Relaxed structures: Sr2CuZn2Sb3

One point defect at a time was put into Sr2CuZn2Sb3: Zn-on-Cu antisite; Cu-on-Zn antisite; Zn interstitial. The perfect cell has 48 atoms. Its lattice was held, and the atoms relaxed.

Sr2CuZn2Sb3 (P63/mmc), relaxed in r2SCAN:
{"group": "P6_3/mmc", "cell": {"a": 4.516, "c": 24.273}, "sites": [["Cu", "2c", "1/3", "2/3", 0.25], ["Sb", "2d", "1/3", "2/3", 0.75], ["Sb", "4f", "1/3", "2/3", 0.0722], ["Sr", "4e", 0, 0, 0.1579], ["Zn", "4f", "1/3", "2/3", 0.5425]]}

Sr2CuZn2Sb3 (P63/mmc), relaxed in r2SCAN+rVV10:
{"group": "P6_3/mmc", "cell": {"a": 4.496, "c": 24.083}, "sites": [["Cu", "2c", "1/3", "2/3", 0.25], ["Sb", "2d", "1/3", "2/3", 0.75], ["Sb", "4f", "1/3", "2/3", 0.0725], ["Sr", "4e", 0, 0, 0.158], ["Zn", "4f", "1/3", "2/3", 0.5426]]}

A neutral Zn-on-Cu antisite in Sr2CuZn2Sb3 (P63/mmc), 48-atom cell, spin-polarized, relaxed in r2SCAN:
{"group": "P-62m", "cell": {"a": 7.821, "c": 24.273}, "sites": [["Cu", "2d", "1/3", "2/3", 0.5], ["Cu", "3f", 0, 0.6666, 0], ["Sb", "1a", 0, 0, 0], ["Sb", "2c", "1/3", "2/3", 0], ["Sb", "2e", 0, 0, 0.3213], ["Sb", "3g", 0, 0.6626, 0.5], ["Sb", "4h", "1/3", "2/3", 0.3209], ["Sb", "6i", 0, 0.6668, 0.1771], ["Sr", "6i", 0, 0.3334, 0.0908], ["Sr", "6i", 0, 0.3343, 0.4048], ["Zn", "1b", 0, 0, 0.5], ["Zn", "2e", 0, 0, 0.2057], ["Zn", "4h", "1/3", "2/3", 0.2054], ["Zn", "6i", 0, 0.6669, 0.2911]]}

A neutral Zn-on-Cu antisite in Sr2CuZn2Sb3 (P63/mmc), 48-atom cell, spin-polarized, relaxed in PBEsol:
{"group": "P-62m", "cell": {"a": 7.755, "c": 23.854}, "sites": [["Cu", "2d", "1/3", "2/3", 0.5], ["Cu", "3f", 0, 0.6667, 0], ["Sb", "1a", 0, 0, 0], ["Sb", "2c", "1/3", "2/3", 0], ["Sb", "2e", 0, 0, 0.3225], ["Sb", "3g", 0, 0.6623, 0.5], ["Sb", "4h", "1/3", "2/3", 0.3215], ["Sb", "6i", 0, 0.667, 0.1764], ["Sr", "6i", 0, 0.3334, 0.0908], ["Sr", "6i", 0, 0.335, 0.4053], ["Zn", "1b", 0, 0, 0.5], ["Zn", "2e", 0, 0, 0.2056], ["Zn", "4h", "1/3", "2/3", 0.2051], ["Zn", "6i", 0, 0.6672, 0.2917]]}

A neutral Zn-on-Cu antisite in Sr2CuZn2Sb3 (P63/mmc), 48-atom cell, spin-polarized, relaxed in r2SCAN+rVV10:
{"group": "P-62m", "cell": {"a": 7.788, "c": 24.083}, "sites": [["Cu", "2d", "1/3", "2/3", 0.5], ["Cu", "3f", 0, 0.6666, 0], ["Sb", "1a", 0, 0, 0], ["Sb", "2c", "1/3", "2/3", 0], ["Sb", "2e", 0, 0, 0.3217], ["Sb", "3g", 0, 0.6626, 0.5], ["Sb", "4h", "1/3", "2/3", 0.3212], ["Sb", "6i", 0, 0.6668, 0.1768], ["Sr", "6i", 0, 0.3334, 0.0908], ["Sr", "6i", 0, 0.3343, 0.405], ["Zn", "1b", 0, 0, 0.5], ["Zn", "2e", 0, 0, 0.2056], ["Zn", "4h", "1/3", "2/3", 0.2054], ["Zn", "6i", 0, 0.6669, 0.2912]]}

A neutral Cu-on-Zn antisite in Sr2CuZn2Sb3 (P63/mmc), 48-atom cell, relaxed in r2SCAN:
{"group": "P31m", "cell": {"a": 7.821, "c": 24.273}, "sites": [["Cu", "1a", 0, 0, 0.4534], ["Cu", "1a", 0, 0, 0.7487], ["Cu", "2b", "1/3", "2/3", 0.7493], ["Cu", "3c", 0, 0.6666, 0.2516], ["Sb", "1a", 0, 0, 0.2506], ["Sb", "1a", 0, 0, 0.5729], ["Sb", "1a", 0, 0, 0.928], ["Sb", "2b", "1/3", "2/3", 0.251], ["Sb", "2b", "1/3", "2/3", 0.571], ["Sb", "2b", "1/3", "2/3", 0.928], ["Sb", "3c", 0, 0.6664, 0.7499], ["Sb", "3c", 0, 0.6667, 0.0728], ["Sb", "3c", 0, 0.6713, 0.4284], ["Sr", "3c", 0, 0.3324, 0.3451], ["Sr", "3c", 0, 0.333, 0.8417], ["Sr", "3c", 0, 0.3333, 0.6555], ["Sr", "3c", 0, 0.3334, 0.1594], ["Zn", "1a", 0, 0, 0.043], ["Zn", "2b", "1/3", "2/3", 0.0429], ["Zn", "2b", "1/3", "2/3", 0.4545], ["Zn", "3c", 0, 0.6666, 0.9581], ["Zn", "3c", 0, 0.6719, 0.5409]]}

A neutral Cu-on-Zn antisite in Sr2CuZn2Sb3 (P63/mmc), 48-atom cell, relaxed in PBEsol:
{"group": "P31m", "cell": {"a": 7.755, "c": 23.854}, "sites": [["Cu", "1a", 0, 0, 0.4562], ["Cu", "1a", 0, 0, 0.7484], ["Cu", "2b", "1/3", "2/3", 0.7493], ["Cu", "3c", 0, 0.6667, 0.2517], ["Sb", "1a", 0, 0, 0.2506], ["Sb", "1a", 0, 0, 0.5734], ["Sb", "1a", 0, 0, 0.9276], ["Sb", "2b", "1/3", "2/3", 0.2509], ["Sb", "2b", "1/3", "2/3", 0.5712], ["Sb", "2b", "1/3", "2/3", 0.9275], ["Sb", "3c", 0, 0.6665, 0.7499], ["Sb", "3c", 0, 0.6666, 0.0731], ["Sb", "3c", 0, 0.6732, 0.4278], ["Sr", "3c", 0, 0.333, 0.842], ["Sr", "3c", 0, 0.3333, 0.1591], ["Sr", "3c", 0, 0.3333, 0.3444], ["Sr", "3c", 0, 0.3339, 0.6561], ["Zn", "1a", 0, 0, 0.0436], ["Zn", "2b", "1/3", "2/3", 0.0434], ["Zn", "2b", "1/3", "2/3", 0.4532], ["Zn", "3c", 0, 0.6666, 0.9574], ["Zn", "3c", 0, 0.6713, 0.5416]]}

A neutral Cu-on-Zn antisite in Sr2CuZn2Sb3 (P63/mmc), 48-atom cell, relaxed in r2SCAN+rVV10:
{"group": "P31m", "cell": {"a": 7.788, "c": 24.083}, "sites": [["Cu", "1a", 0, 0, 0.4547], ["Cu", "1a", 0, 0, 0.7485], ["Cu", "2b", "1/3", "2/3", 0.7492], ["Cu", "3c", 0, 0.6667, 0.2518], ["Sb", "1a", 0, 0, 0.2506], ["Sb", "1a", 0, 0, 0.5732], ["Sb", "1a", 0, 0, 0.9277], ["Sb", "2b", "1/3", "2/3", 0.251], ["Sb", "2b", "1/3", "2/3", 0.5712], ["Sb", "2b", "1/3", "2/3", 0.9276], ["Sb", "3c", 0, 0.6664, 0.7499], ["Sb", "3c", 0, 0.6666, 0.0731], ["Sb", "3c", 0, 0.6716, 0.4281], ["Sr", "3c", 0, 0.3327, 0.3449], ["Sr", "3c", 0, 0.333, 0.8415], ["Sr", "3c", 0, 0.3334, 0.1596], ["Sr", "3c", 0, 0.3336, 0.6556], ["Zn", "1a", 0, 0, 0.043], ["Zn", "2b", "1/3", "2/3", 0.0429], ["Zn", "2b", "1/3", "2/3", 0.4543], ["Zn", "3c", 0, 0.6666, 0.958], ["Zn", "3c", 0, 0.6718, 0.541]]}

A neutral Zn interstitial in Sr2CuZn2Sb3 (P63/mmc), 48-atom cell, relaxed in r2SCAN:
{"group": "P-31m", "cell": {"a": 7.821, "c": 24.273}, "sites": [["Cu", "6k", 0, 0.3334, 0.2495], ["Sb", "6k", 0, 0.3333, 0.7506], ["Sb", "6k", 0, 0.3333, 0.4277], ["Sb", "6k", 0, 0.3341, 0.0714], ["Sr", "2e", 0, 0, 0.1576], ["Sr", "2e", 0, 0, 0.3418], ["Sr", "4h", "1/3", "2/3", 0.1581], ["Sr", "4h", "1/3", "2/3", 0.3418], ["Zn", "1a", 0, 0, 0], ["Zn", "6k", 0, 0.3333, 0.5427], ["Zn", "6k", 0, 0.3356, 0.9563]]}

A neutral Zn interstitial in Sr2CuZn2Sb3 (P63/mmc), 48-atom cell, relaxed in PBEsol:
{"group": "P-31m", "cell": {"a": 7.755, "c": 23.854}, "sites": [["Cu", "6k", 0, 0.3334, 0.2495], ["Sb", "6k", 0, 0.3332, 0.7507], ["Sb", "6k", 0, 0.3333, 0.427], ["Sb", "6k", 0, 0.3338, 0.072], ["Sr", "2e", 0, 0, 0.1576], ["Sr", "2e", 0, 0, 0.3415], ["Sr", "4h", "1/3", "2/3", 0.1582], ["Sr", "4h", "1/3", "2/3", 0.3415], ["Zn", "1a", 0, 0, 0], ["Zn", "6k", 0, 0.3334, 0.543], ["Zn", "6k", 0, 0.3358, 0.9559]]}

A neutral Zn interstitial in Sr2CuZn2Sb3 (P63/mmc), 48-atom cell, relaxed in r2SCAN+rVV10:
{"group": "P-31m", "cell": {"a": 7.788, "c": 24.083}, "sites": [["Cu", "6k", 0, 0.3334, 0.2495], ["Sb", "6k", 0, 0.3333, 0.7506], ["Sb", "6k", 0, 0.3333, 0.4274], ["Sb", "6k", 0, 0.334, 0.0717], ["Sr", "2e", 0, 0, 0.1577], ["Sr", "2e", 0, 0, 0.3417], ["Sr", "4h", "1/3", "2/3", 0.1581], ["Sr", "4h", "1/3", "2/3", 0.3417], ["Zn", "1a", 0, 0, 0], ["Zn", "6k", 0, 0.3333, 0.5427], ["Zn", "6k", 0, 0.3358, 0.9562]]}
